Relaxed structures from a DFT study of W on Mo's site beside an adatom of H in free-standing monolayer 2H-MoSe2

They can include metastable forms and reference structures, such as a clean host or a free molecule. Learned potentials proposed many of the starting structures, and made any amorphous part.

A slab (HMo35Se72W, charge +2, net moment 1 μB), relaxed in r2SCAN+rVV10:
109
Lattice="19.822 0 0 -9.911 17.1663 0 0 0 19" pbc="T T F"
Se 6.611 1.906 7.742
Se 4.955 4.767 7.741
Se 8.261 4.769 7.742
Se 0 7.622 7.745
Se 3.307 7.628 7.741
Se 6.61 7.626 7.74
Se 9.908 7.626 7.741
Se 13.215 7.626 7.746
Se -4.957 10.486 7.741
Se -1.649 10.488 7.742
Se 1.658 10.487 7.742
Se 4.958 10.49 7.746
Se 8.258 10.492 7.745
Se 11.564 10.487 7.742
Se -3.301 13.35 7.741
Se -6.611 13.355 7.745
Se 0.004 13.352 7.747
Se -4.959 16.214 7.744
Se -1.649 16.216 7.744
Se -0.007 1.904 7.776
Se 3.306 1.913 7.751
Se 9.913 1.908 7.753
Se 13.221 1.908 7.779
Se 16.516 1.906 7.82
Se -1.649 4.756 7.772
Se 1.656 4.76 7.753
Se 11.564 4.762 7.751
Se 14.863 4.757 7.77
Se -3.301 7.616 7.751
Se 9.905 13.349 7.755
Se 3.312 13.356 7.757
Se 6.612 13.355 7.767
Se -8.262 16.215 7.761
Se 1.66 16.215 7.76
Se 4.967 16.221 7.808
Se 8.251 16.224 7.807
W 0.017 0.003 9.439
Mo 3.312 0.008 9.411
Mo 13.202 0.005 9.441
Mo 1.658 2.857 9.423
Mo 4.964 2.863 9.405
Mo 8.256 2.865 9.405
Mo 11.558 2.862 9.423
Mo 0.012 5.724 9.414
Mo 3.308 5.724 9.405
Mo 6.606 5.719 9.401
Mo 9.912 5.72 9.405
Mo 13.206 5.727 9.414
Mo 16.516 5.719 9.423
Mo -4.951 8.58 9.404
Mo -1.65 8.582 9.404
Mo 1.653 8.579 9.401
Mo 4.96 8.579 9.401
Mo 8.258 8.584 9.401
Mo 11.559 8.579 9.401
Mo -6.607 11.445 9.401
Mo -3.306 11.44 9.399
Mo 0.006 11.439 9.401
Mo 3.304 11.442 9.407
Mo 6.608 11.437 9.413
Mo 9.914 11.436 9.407
Mo -4.952 14.305 9.402
Mo -1.653 14.309 9.402
Mo 1.653 14.302 9.414
Mo 4.957 14.29 9.436
Mo 8.267 14.29 9.435
Mo 11.56 14.295 9.414
Mo -3.305 17.164 9.403
Mo 0 17.164 9.411
Mo 16.516 0.009 9.498
Mo -1.639 2.867 9.455
Mo 14.852 2.869 9.455
Se 0.028 1.908 11.104
Se 3.322 1.912 11.073
Se 6.611 1.905 11.064
Se 9.896 1.908 11.071
Se 13.186 1.914 11.103
Se -1.633 4.802 11.089
Se 1.667 4.773 11.073
Se 4.959 4.77 11.064
Se 8.257 4.772 11.064
Se 11.553 4.776 11.075
Se 14.846 4.803 11.091
Se -3.301 7.637 11.07
Se 0.004 7.637 11.067
Se 3.308 7.631 11.062
Se 6.61 7.625 11.061
Se 9.907 7.629 11.062
Se 13.211 7.64 11.065
Se -4.956 10.49 11.061
Se -1.651 10.492 11.06
Se 1.653 10.483 11.063
Se 4.953 10.479 11.066
Se 8.263 10.481 11.068
Se 11.568 10.483 11.062
Se -6.6 13.347 11.065
Se -3.302 13.347 11.06
Se -0.007 13.345 11.063
Se 3.29 13.331 11.08
Se 6.613 13.326 11.09
Se 9.926 13.325 11.08
Se -8.232 16.204 11.081
Se -4.951 16.21 11.065
Se -1.657 16.212 11.066
Se 1.629 16.204 11.083
Se 4.882 16.161 11.112
Se 8.332 16.167 11.109
Se 16.518 2.076 11.18
H 16.478 0.369 11.26

A slab (HMo35Se72W, charge +1), relaxed in r2SCAN+rVV10:
109
Lattice="19.822 0 0 -9.911 17.1663 0 0 0 19" pbc="T T F"
Se 6.609 1.908 7.748
Se 4.958 4.768 7.747
Se 8.259 4.767 7.747
Se 3.307 7.625 7.746
Se 6.609 7.627 7.744
Se 9.91 7.626 7.745
Se 13.215 7.626 7.749
Se -4.954 10.487 7.746
Se -1.649 10.487 7.747
Se 1.656 10.488 7.747
Se 4.96 10.488 7.75
Se 8.258 10.488 7.75
Se 11.563 10.488 7.746
Se -3.303 13.351 7.747
Se -4.956 16.215 7.749
Se -1.65 16.214 7.749
Se -0.003 1.904 7.78
Se 3.307 1.91 7.755
Se 9.914 1.909 7.756
Se 13.219 1.907 7.78
Se 16.516 1.907 7.821
Se -1.648 4.755 7.773
Se 1.656 4.761 7.757
Se 11.562 4.764 7.756
Se 14.865 4.76 7.771
Se -3.301 7.619 7.756
Se 0.004 7.623 7.75
Se 9.909 13.348 7.759
Se -6.61 13.352 7.75
Se 0.005 13.352 7.751
Se 3.312 13.352 7.761
Se 6.612 13.354 7.768
Se -8.26 16.215 7.763
Se 1.657 16.216 7.764
Se 4.968 16.22 7.808
Se 8.253 16.222 7.808
W 0.018 0.001 9.44
Mo 3.312 0.005 9.414
Mo 6.608 0 9.406
Mo 9.908 0.001 9.414
Mo 13.205 0.002 9.441
Mo 1.663 2.86 9.425
Mo 4.961 2.863 9.408
Mo 8.259 2.862 9.408
Mo 11.558 2.862 9.424
Mo -3.302 5.719 9.424
Mo 0.01 5.723 9.417
Mo 3.309 5.721 9.408
Mo 6.609 5.722 9.404
Mo 9.908 5.722 9.407
Mo 13.208 5.726 9.416
Mo -4.955 8.581 9.407
Mo -1.648 8.58 9.407
Mo 1.657 8.58 9.405
Mo 4.959 8.579 9.405
Mo 8.259 8.579 9.404
Mo 11.561 8.581 9.404
Mo -6.606 11.441 9.405
Mo -3.302 11.442 9.403
Mo 0.003 11.441 9.405
Mo 3.307 11.437 9.409
Mo 6.609 11.438 9.415
Mo 9.913 11.436 9.409
Mo -4.955 14.306 9.406
Mo -1.65 14.305 9.406
Mo 1.653 14.303 9.416
Mo 4.958 14.291 9.436
Mo 8.267 14.286 9.435
Mo 11.563 14.299 9.416
Mo 16.516 0.009 9.496
Mo -1.638 2.866 9.455
Mo 14.85 2.872 9.453
Se 0.03 1.908 11.102
Se 3.322 1.91 11.075
Se 6.61 1.907 11.066
Se 9.899 1.908 11.073
Se 13.187 1.913 11.1
Se -1.633 4.8 11.09
Se 1.666 4.774 11.075
Se 4.962 4.77 11.066
Se 8.256 4.77 11.065
Se 11.551 4.777 11.074
Se 14.848 4.804 11.09
Se -3.302 7.638 11.07
Se 0.008 7.636 11.067
Se 3.309 7.629 11.064
Se 6.609 7.626 11.064
Se 9.909 7.629 11.064
Se 13.21 7.638 11.067
Se -4.953 10.49 11.062
Se -1.65 10.49 11.062
Se 1.652 10.484 11.064
Se 4.956 10.479 11.068
Se 8.262 10.478 11.067
Se 11.567 10.484 11.064
Se -6.6 13.345 11.066
Se -3.303 13.349 11.062
Se -0.004 13.346 11.066
Se 3.291 13.329 11.077
Se 6.612 13.327 11.089
Se 9.928 13.325 11.079
Se -8.232 16.204 11.083
Se -4.948 16.211 11.067
Se -1.657 16.21 11.066
Se 1.628 16.206 11.082
Se 4.882 16.158 11.112
Se 8.33 16.166 11.105
Se 16.516 2.079 11.177
H 16.46 0.37 11.256

A slab (HMo35Se72W, charge +1), relaxed in r2SCAN+rVV10:
109
Lattice="19.822 0 0 -9.911 17.1663 0 0 0 19" pbc="T T F"
Se 6.61 1.909 7.748
Se 4.958 4.769 7.748
Se 8.26 4.768 7.747
Se 3.307 7.627 7.75
Se 6.608 7.628 7.749
Se 9.91 7.627 7.748
Se 13.214 7.626 7.749
Se -4.957 10.49 7.748
Se -1.649 10.489 7.748
Se -3.304 13.353 7.749
Se -1.649 16.214 7.75
Se -0.002 1.902 7.782
Se 3.307 1.911 7.757
Se 9.914 1.908 7.755
Se 13.219 1.904 7.776
Se 16.519 1.898 7.814
Se -1.649 4.761 7.768
Se 1.656 4.762 7.758
Se 11.563 4.764 7.754
Se 14.866 4.762 7.766
Se -3.302 7.624 7.753
Se 0.004 7.625 7.751
Se 1.657 10.489 7.752
Se 4.961 10.49 7.759
Se 8.256 10.489 7.759
Se 11.561 10.488 7.751
Se 9.904 13.349 7.774
Se -6.615 13.355 7.757
Se 0.006 13.353 7.754
Se 3.312 13.352 7.77
Se 6.612 13.355 7.785
Se -8.265 16.218 7.772
Se -4.957 16.216 7.751
Se 1.658 16.215 7.767
Se 4.969 16.216 7.816
Se 8.262 16.214 7.824
Mo 3.314 0.008 9.418
Mo 6.609 0.002 9.407
Mo 9.907 0.002 9.414
Mo 13.204 0.004 9.444
Mo -1.644 2.87 9.446
Mo 1.663 2.861 9.426
Mo 4.961 2.864 9.409
Mo 8.26 2.862 9.408
Mo 11.56 2.862 9.421
Mo 14.855 2.87 9.443
Mo -3.302 5.723 9.42
Mo 0.007 5.723 9.416
Mo 3.309 5.721 9.41
Mo 6.61 5.721 9.406
Mo 9.909 5.721 9.408
Mo 13.21 5.724 9.414
Mo -4.956 8.582 9.407
Mo -1.649 8.582 9.407
Mo 1.655 8.581 9.408
Mo 4.958 8.579 9.41
Mo 8.259 8.578 9.41
Mo 11.562 8.579 9.407
Mo -6.608 11.442 9.409
Mo -3.303 11.444 9.404
Mo 0.002 11.443 9.408
Mo 3.305 11.437 9.418
Mo 6.609 11.438 9.428
Mo 9.912 11.432 9.419
Mo -4.956 14.307 9.409
Mo -1.651 14.306 9.407
Mo 1.652 14.303 9.421
Mo 4.955 14.292 9.447
Mo 11.561 14.301 9.426
W 0.02 0.009 9.454
Mo 16.527 -0.001 9.502
Mo 8.264 14.283 9.457
Se 0.022 1.924 11.105
Se 3.323 1.914 11.077
Se 6.611 1.908 11.066
Se 9.901 1.91 11.073
Se 13.194 1.919 11.097
Se 16.512 2.001 11.118
Se -1.642 4.793 11.086
Se 1.664 4.776 11.075
Se 4.962 4.77 11.067
Se 8.258 4.769 11.066
Se 11.555 4.775 11.072
Se 14.856 4.795 11.083
Se -3.303 7.637 11.069
Se 0.004 7.635 11.068
Se 3.306 7.627 11.067
Se 6.609 7.623 11.068
Se 9.912 7.625 11.066
Se 13.213 7.634 11.067
Se -4.953 10.49 11.064
Se -1.652 10.49 11.064
Se 1.648 10.484 11.069
Se 4.953 10.476 11.076
Se 8.263 10.473 11.077
Se 11.571 10.479 11.069
Se -6.598 13.345 11.072
Se -3.303 13.35 11.064
Se -0.007 13.347 11.069
Se 3.288 13.33 11.087
Se 6.604 13.323 11.106
Se 9.934 13.315 11.094
Se -8.221 16.21 11.093
Se -4.944 16.213 11.069
Se -1.657 16.212 11.067
Se 1.626 16.208 11.084
Se 4.878 16.172 11.116
Se 8.398 16.134 11.168
H 6.882 17.022 11.253

A slab (HMo35Se72W, charge +1), relaxed in r2SCAN+rVV10:
109
Lattice="19.822 0 0 -9.911 17.1663 0 0 0 19" pbc="T T F"
Se 0.012 1.919 7.17
Se 3.313 1.911 7.179
Se 6.61 1.909 7.17
Se 9.909 1.909 7.169
Se 13.209 1.91 7.179
Se 16.504 1.919 7.174
Se -1.652 4.763 7.179
Se 1.658 4.77 7.173
Se 4.959 4.769 7.17
Se 8.259 4.768 7.17
Se 11.559 4.769 7.169
Se 14.861 4.773 7.171
Se -3.304 7.628 7.17
Se 0.001 7.627 7.17
Se 3.305 7.628 7.171
Se 6.608 7.626 7.17
Se 9.91 7.626 7.17
Se 13.214 7.629 7.17
Se -4.957 10.491 7.171
Se -1.652 10.49 7.17
Se 1.654 10.49 7.17
Se 4.956 10.484 7.173
Se 8.26 10.483 7.181
Se 11.564 10.483 7.174
Se 6.608 13.337 7.177
Se 9.915 13.331 7.176
Se -6.612 13.353 7.181
Se -3.305 13.353 7.171
Se 0.001 13.352 7.17
Se 3.309 13.354 7.179
Se -8.242 16.215 7.172
Se -4.951 16.216 7.173
Se -1.653 16.213 7.17
Se 1.647 16.215 7.171
Se 4.944 16.218 7.176
Se 8.265 16.214 7.252
W 0.074 0.041 8.842
Mo 3.316 0.002 8.838
Mo 6.61 0.003 8.83
Mo 9.908 0.003 8.829
Mo 1.66 2.87 8.837
Mo 4.964 2.865 8.832
Mo 8.26 2.861 8.829
Mo 11.556 2.864 8.83
Mo 14.86 2.874 8.837
Mo 18.166 2.852 8.838
Mo 0.005 5.721 8.831
Mo 3.308 5.722 8.83
Mo 6.608 5.721 8.829
Mo 9.91 5.721 8.828
Mo 13.21 5.723 8.829
Mo 16.514 5.722 8.83
Mo -4.956 8.582 8.828
Mo -1.651 8.581 8.828
Mo 1.653 8.582 8.828
Mo 4.957 8.578 8.83
Mo 8.259 8.575 8.832
Mo 11.562 8.578 8.83
Mo -3.305 11.445 8.828
Mo 0.002 11.445 8.827
Mo 3.306 11.44 8.831
Mo 6.6 11.434 8.839
Mo 9.919 11.432 8.84
Mo 13.213 11.439 8.833
Mo -4.954 14.309 8.832
Mo -1.652 14.306 8.828
Mo 1.65 14.309 8.83
Mo 4.965 14.31 8.838
Mo 11.553 14.305 8.84
Mo 3.292 17.164 8.837
Mo 16.453 0.042 8.851
Mo 8.264 14.225 8.853
Se 8.265 16.214 10.351
Se 0.016 1.935 10.507
Se 3.319 1.916 10.493
Se 6.613 1.909 10.49
Se 9.907 1.909 10.489
Se 13.201 1.915 10.491
Se 16.499 1.942 10.508
Se -1.652 4.772 10.487
Se 1.66 4.778 10.492
Se 4.96 4.771 10.49
Se 8.259 4.768 10.487
Se 11.559 4.771 10.488
Se 14.858 4.782 10.492
Se -3.303 7.631 10.487
Se 0 7.63 10.487
Se 3.304 7.629 10.487
Se 6.607 7.624 10.49
Se 9.912 7.623 10.49
Se 13.215 7.628 10.487
Se -4.953 10.489 10.488
Se -1.651 10.49 10.484
Se 1.65 10.489 10.487
Se 4.948 10.477 10.493
Se 8.259 10.474 10.493
Se 11.572 10.475 10.494
Se -6.604 13.349 10.489
Se 3.301 13.35 10.486
Se 6.59 13.321 10.508
Se 9.932 13.316 10.511
Se -3.302 13.351 10.487
Se -0.001 13.35 10.486
Se -8.227 16.212 10.509
Se -4.942 16.214 10.493
Se -1.652 16.212 10.487
Se 1.637 16.212 10.491
Se 4.921 16.213 10.507
H 8.315 16.239 11.831

A slab (HMo35Se72W, net moment 1 μB), relaxed in r2SCAN+rVV10:
109
Lattice="19.822 0 0 -9.911 17.1663 0 0 0 19" pbc="T T F"
Se 9.901 1.901 7.249
Se 13.191 1.892 7.229
Se 11.56 4.77 7.246
Se 14.868 4.797 7.229
Se 13.215 7.642 7.249
Se -0.013 1.909 7.301
Se 3.303 1.908 7.267
Se 6.604 1.904 7.257
Se 16.522 1.905 7.325
Se -1.647 4.746 7.301
Se 1.649 4.766 7.278
Se 4.951 4.769 7.263
Se 8.254 4.768 7.251
Se -3.296 7.624 7.272
Se 0 7.621 7.28
Se 3.301 7.629 7.27
Se 6.604 7.631 7.26
Se 9.909 7.634 7.251
Se -4.951 10.492 7.262
Se -1.648 10.487 7.271
Se 1.654 10.489 7.273
Se 4.955 10.493 7.27
Se 8.257 10.494 7.263
Se 11.564 10.495 7.257
Se 0.005 13.349 7.271
Se -6.609 13.354 7.264
Se -3.302 13.351 7.265
Se 3.312 13.355 7.279
Se 6.608 13.356 7.277
Se 9.91 13.352 7.267
Se -8.266 16.217 7.274
Se -4.959 16.213 7.264
Se -1.651 16.208 7.262
Se 1.661 16.208 7.272
Se 4.977 16.22 7.3
Se 8.251 16.223 7.301
Mo 3.307 0.002 8.927
Mo 6.608 -0.001 8.918
Mo 9.91 0.001 8.917
Mo 13.22 0.001 8.933
Mo 1.667 2.862 8.936
Mo 4.96 2.861 8.92
Mo 8.258 2.86 8.91
Mo 11.552 2.857 8.9
Mo 14.813 2.892 8.853
Mo -3.302 5.717 8.933
Mo 0.003 5.717 8.944
Mo 3.305 5.722 8.928
Mo 6.608 5.722 8.914
Mo 9.909 5.723 8.904
Mo 13.213 5.733 8.9
Mo -4.957 8.584 8.917
Mo -1.651 8.583 8.931
Mo 1.654 8.582 8.931
Mo 4.957 8.582 8.923
Mo 8.26 8.582 8.914
Mo 11.562 8.585 8.91
Mo -6.606 11.444 8.918
Mo -3.303 11.444 8.923
Mo 0.001 11.444 8.929
Mo 3.306 11.443 8.931
Mo 6.608 11.443 8.928
Mo 9.913 11.441 8.92
Mo -4.955 14.305 8.921
Mo -1.651 14.304 8.923
Mo 1.652 14.304 8.931
Mo 4.961 14.305 8.944
Mo 8.266 14.291 8.936
Mo 11.562 14.301 8.927
W -9.903 17.162 8.948
Mo 16.526 0.001 8.988
Mo -1.649 2.854 8.989
Se 0.038 1.903 10.607
Se 3.323 1.906 10.587
Se 6.614 1.908 10.573
Se 9.91 1.912 10.568
Se 13.213 1.924 10.56
Se -1.654 4.787 10.611
Se 1.665 4.769 10.595
Se 4.964 4.768 10.577
Se 8.264 4.769 10.567
Se 11.562 4.769 10.553
Se 14.851 4.761 10.561
Se -3.311 7.631 10.583
Se 0.002 7.634 10.592
Se 3.309 7.629 10.584
Se 6.612 7.627 10.574
Se 9.913 7.625 10.567
Se 13.21 7.628 10.568
Se -4.957 10.489 10.576
Se -1.654 10.492 10.586
Se 1.653 10.49 10.587
Se 4.958 10.486 10.584
Se 8.264 10.483 10.577
Se 11.566 10.485 10.573
Se -6.604 13.347 10.579
Se 3.301 13.347 10.591
Se 6.613 13.34 10.595
Se 9.921 13.335 10.587
Se -3.304 13.352 10.579
Se -0.002 13.352 10.586
Se -8.246 16.205 10.594
Se -4.95 16.212 10.579
Se -1.651 16.215 10.576
Se 1.647 16.218 10.583
Se 4.938 16.205 10.61
Se 8.282 16.182 10.607
Se 16.599 1.861 10.766
H 17.607 1.278 11.771

A slab (HMo35Se72W, net moment 1 μB), relaxed in r2SCAN+rVV10:
109
Lattice="19.822 0 0 -9.911 17.1663 0 0 0 19" pbc="T T F"
Se 13.211 1.91 7.248
Se 16.517 1.937 7.232
Se 4.934 16.198 7.232
Se 0.005 1.887 7.3
Se 3.303 1.909 7.278
Se 6.604 1.908 7.265
Se 9.906 1.907 7.253
Se -1.645 4.761 7.275
Se 1.653 4.76 7.281
Se 4.954 4.77 7.272
Se 8.256 4.771 7.262
Se 11.56 4.774 7.254
Se 14.866 4.782 7.253
Se -3.3 7.63 7.265
Se 0.004 7.626 7.274
Se 3.305 7.629 7.276
Se 6.606 7.632 7.272
Se 9.909 7.634 7.266
Se 13.215 7.635 7.26
Se -4.956 10.493 7.267
Se -1.65 10.489 7.268
Se 1.656 10.489 7.273
Se 4.962 10.495 7.282
Se 8.257 10.494 7.28
Se 11.562 10.494 7.271
Se 0.001 13.348 7.264
Se 3.313 13.348 7.275
Se -6.615 13.356 7.277
Se -3.307 13.351 7.267
Se 6.629 13.358 7.302
Se 9.902 13.357 7.301
Se -8.273 16.217 7.3
Se -4.961 16.214 7.27
Se -1.657 16.21 7.259
Se 1.641 16.207 7.251
Se 8.266 16.21 7.327
Mo 3.315 0.007 8.937
Mo 6.609 -0.001 8.921
Mo 9.908 0 8.912
Mo 16.465 0.036 8.859
Mo 1.659 2.858 8.945
Mo 4.959 2.863 8.929
Mo 8.26 2.861 8.916
Mo 11.56 2.863 8.906
Mo 14.864 2.873 8.903
Mo 18.168 2.854 8.936
Mo -3.305 5.722 8.921
Mo 0.001 5.721 8.934
Mo 3.305 5.721 8.933
Mo 6.608 5.722 8.926
Mo 9.911 5.722 8.917
Mo 13.214 5.725 8.913
Mo -4.954 8.583 8.921
Mo -1.651 8.582 8.926
Mo 1.652 8.583 8.932
Mo 4.957 8.583 8.933
Mo 8.26 8.581 8.93
Mo 11.565 8.582 8.922
Mo -6.606 11.444 8.929
Mo -3.303 11.444 8.924
Mo 0.001 11.444 8.925
Mo 3.304 11.444 8.933
Mo 6.611 11.444 8.946
Mo 9.914 11.433 8.938
Mo -4.956 14.306 8.929
Mo -1.652 14.305 8.92
Mo 1.65 14.307 8.919
Mo 4.962 14.307 8.935
Mo 3.293 17.162 8.902
Mo -8.256 14.299 8.95
Mo 8.271 14.299 8.988
W -9.904 17.163 8.985
Se 0 1.924 10.613
Se 3.318 1.912 10.598
Se 6.616 1.907 10.579
Se 9.915 1.908 10.569
Se 13.212 1.908 10.556
Se 16.501 1.903 10.567
Se -1.659 4.768 10.585
Se 1.654 4.772 10.594
Se 4.961 4.77 10.587
Se 8.264 4.766 10.577
Se 11.564 4.765 10.569
Se 14.861 4.768 10.571
Se -3.305 7.628 10.579
Se -0.002 7.63 10.588
Se 3.304 7.629 10.59
Se 6.61 7.625 10.587
Se 9.915 7.623 10.58
Se 13.217 7.625 10.576
Se -4.951 10.487 10.581
Se -1.652 10.491 10.582
Se 1.649 10.492 10.588
Se 4.952 10.487 10.594
Se 8.262 10.479 10.598
Se 11.573 10.478 10.588
Se -6.596 13.345 10.595
Se 6.591 13.345 10.612
Se 9.931 13.319 10.61
Se -3.299 13.351 10.581
Se 0 13.354 10.578
Se 3.299 13.358 10.584
Se -8.226 16.212 10.608
Se -4.942 16.213 10.587
Se -1.647 16.214 10.575
Se 1.65 16.218 10.57
Se 4.954 16.231 10.563
Se 8.341 16.168 10.757
H 9.349 15.585 11.768

A slab (HMo35Se72W, net moment 1 μB), relaxed in r2SCAN+rVV10:
109
Lattice="19.822 0 0 -9.911 17.1663 0 0 0 19" pbc="T T F"
Se -0.018 1.913 7.736
Se 3.299 1.906 7.703
Se 6.609 1.902 7.694
Se 9.921 1.904 7.704
Se 13.235 1.914 7.737
Se -1.656 4.742 7.732
Se 14.872 4.746 7.732
Se 1.649 4.753 7.703
Se 4.955 4.759 7.689
Se 8.263 4.758 7.689
Se 11.569 4.755 7.703
Se -3.302 7.612 7.7
Se -0.002 7.616 7.688
Se 3.302 7.616 7.68
Se 6.609 7.617 7.676
Se 9.915 7.616 7.681
Se 13.219 7.617 7.688
Se -4.953 10.482 7.681
Se -1.653 10.481 7.681
Se 1.648 10.48 7.674
Se 4.955 10.479 7.669
Se 8.263 10.477 7.669
Se 11.569 10.479 7.674
Se -6.605 13.349 7.681
Se -3.304 13.348 7.683
Se -0.002 13.349 7.681
Se 3.295 13.339 7.672
Se 6.611 13.344 7.671
Se 9.922 13.335 7.671
Se -8.26 16.219 7.699
Se -4.956 16.212 7.691
Se -1.651 16.211 7.691
Se 1.653 16.217 7.699
Se 4.931 16.198 7.676
Se 8.289 16.197 7.676
Se 16.516 1.9 7.791
Mo 3.307 5.716 9.348
Mo 6.609 5.716 9.341
Mo 9.91 5.717 9.348
Mo -4.955 8.581 9.346
Mo -1.65 8.58 9.346
Mo 1.654 8.578 9.337
Mo 4.957 8.575 9.331
Mo 8.26 8.575 9.331
Mo 11.563 8.578 9.337
Mo -6.606 11.438 9.335
Mo -3.303 11.439 9.338
Mo 0 11.438 9.335
Mo 3.302 11.432 9.328
Mo 6.609 11.432 9.324
Mo 9.915 11.43 9.329
Mo -4.955 14.3 9.342
Mo -1.652 14.299 9.342
Mo 1.651 14.295 9.34
Mo 4.947 14.284 9.328
Mo 8.275 14.281 9.33
Mo 11.563 14.292 9.34
Mo 6.609 17.09 9.309
Mo -3.303 17.159 9.35
Mo -1.644 2.871 9.432
Mo 1.657 2.857 9.374
Mo 4.959 2.857 9.352
Mo 8.26 2.856 9.352
Mo 11.563 2.858 9.374
Mo 14.855 2.874 9.432
Mo -3.302 5.724 9.379
Mo 0.009 5.725 9.361
Mo 13.208 5.727 9.361
W -9.904 17.164 9.371
Mo -6.599 17.163 9.355
Mo -0.004 17.158 9.355
Mo 3.297 17.163 9.371
Se 0.026 1.889 11.049
Se 3.319 1.901 11.018
Se 6.609 1.901 11.008
Se 9.901 1.898 11.016
Se 13.191 1.891 11.048
Se -1.626 4.818 11.046
Se 1.666 4.773 11.019
Se 4.961 4.768 11.004
Se 8.257 4.767 11.004
Se 11.552 4.774 11.019
Se 14.842 4.821 11.047
Se -3.302 7.647 11.015
Se 0.009 7.642 11.005
Se 3.309 7.63 10.995
Se 6.608 7.628 10.992
Se 9.908 7.63 10.995
Se 13.208 7.643 11.006
Se -4.956 10.492 10.997
Se -1.649 10.491 10.997
Se 1.655 10.486 10.99
Se 4.958 10.483 10.984
Se 8.258 10.482 10.985
Se 11.563 10.485 10.991
Se -6.607 13.341 10.996
Se -3.303 13.344 10.998
Se 0 13.341 10.996
Se 3.303 13.331 10.991
Se 6.61 13.334 10.98
Se 9.915 13.327 10.993
Se -8.247 16.195 11.012
Se -4.951 16.201 11.008
Se -1.656 16.2 11.007
Se 1.641 16.193 11.011
Se 4.937 16.17 11.002
Se 8.283 16.171 11.006
H 16.512 0.717 11.23
Se 16.517 2.239 11.331

A slab (HMo35Se72W, charge +1), relaxed in HSE06:
109
Lattice="19.6876 0 0 -9.8438 17.05 0 0 0 19" pbc="T T F"
Se 4.924 4.737 7.749
Se 8.204 4.736 7.75
Se 3.284 7.576 7.749
Se 6.563 7.577 7.747
Se 9.843 7.576 7.749
Se -4.922 10.416 7.749
Se -1.639 10.416 7.75
Se 1.644 10.418 7.75
Se 11.484 10.417 7.75
Se -3.281 13.262 7.749
Se -0.005 1.897 7.784
Se 3.283 1.898 7.759
Se 6.564 1.896 7.75
Se 9.847 1.897 7.76
Se 13.13 1.894 7.788
Se 16.403 1.895 7.829
Se -1.639 4.725 7.778
Se 1.643 4.732 7.761
Se 11.484 4.732 7.761
Se 14.763 4.728 7.777
Se -3.28 7.568 7.76
Se 0.003 7.573 7.753
Se 13.124 7.574 7.753
Se 4.926 10.42 7.754
Se 8.201 10.419 7.754
Se -6.566 13.262 7.754
Se 0.005 13.263 7.754
Se 3.288 13.264 7.767
Se 6.565 13.266 7.775
Se 9.841 13.26 7.765
Se -8.203 16.105 7.766
Se -4.923 16.106 7.752
Se -1.639 16.105 7.752
Se 1.645 16.107 7.77
Se 4.932 16.112 7.817
Se 8.189 16.111 7.816
W 0.016 0.002 9.44
Mo 3.29 0.005 9.41
Mo 6.563 0.001 9.402
Mo 9.839 0.002 9.411
Mo 13.112 0.002 9.441
Mo 1.651 2.844 9.422
Mo 4.927 2.845 9.403
Mo 8.202 2.844 9.404
Mo 11.479 2.844 9.422
Mo -3.281 5.682 9.422
Mo 0.008 5.687 9.414
Mo 3.286 5.684 9.403
Mo 6.564 5.684 9.4
Mo 9.841 5.684 9.404
Mo 13.118 5.689 9.414
Mo -4.923 8.524 9.403
Mo -1.638 8.523 9.403
Mo 1.644 8.524 9.4
Mo 4.924 8.523 9.4
Mo 8.203 8.522 9.4
Mo 11.483 8.524 9.401
Mo -6.562 11.364 9.4
Mo -3.281 11.365 9.399
Mo 0.002 11.365 9.401
Mo 3.282 11.361 9.406
Mo 6.563 11.363 9.413
Mo 9.845 11.359 9.406
Mo -4.921 14.209 9.401
Mo -1.64 14.208 9.401
Mo 1.64 14.207 9.414
Mo 4.922 14.196 9.436
Mo 8.209 14.19 9.436
Mo 11.486 14.202 9.413
Mo 16.401 0.011 9.5
Mo -1.629 2.851 9.454
Mo 14.748 2.854 9.454
Se 0.031 1.902 11.095
Se 3.3 1.898 11.063
Se 6.564 1.895 11.054
Se 9.829 1.896 11.063
Se 13.095 1.901 11.093
Se 1.655 4.745 11.064
Se 4.928 4.739 11.054
Se 8.199 4.739 11.054
Se 11.472 4.746 11.064
Se -1.622 4.772 11.082
Se 14.747 4.774 11.082
Se -3.28 7.589 11.06
Se 0.007 7.587 11.056
Se 3.285 7.579 11.052
Se 6.563 7.575 11.052
Se 9.842 7.578 11.052
Se 13.12 7.589 11.057
Se -4.92 10.42 11.051
Se -1.64 10.42 11.051
Se 1.639 10.414 11.053
Se 4.921 10.408 11.057
Se 8.206 10.408 11.057
Se 11.489 10.413 11.053
Se 3.266 13.238 11.069
Se 6.566 13.236 11.082
Se 9.862 13.235 11.07
Se -6.554 13.254 11.055
Se -3.281 13.259 11.05
Se -0.007 13.255 11.055
Se -8.172 16.093 11.076
Se -4.914 16.101 11.055
Se -1.648 16.1 11.055
Se 1.613 16.096 11.073
Se 4.846 16.05 11.104
Se 8.272 16.053 11.102
Se 16.405 2.069 11.167
H 16.372 0.365 11.253
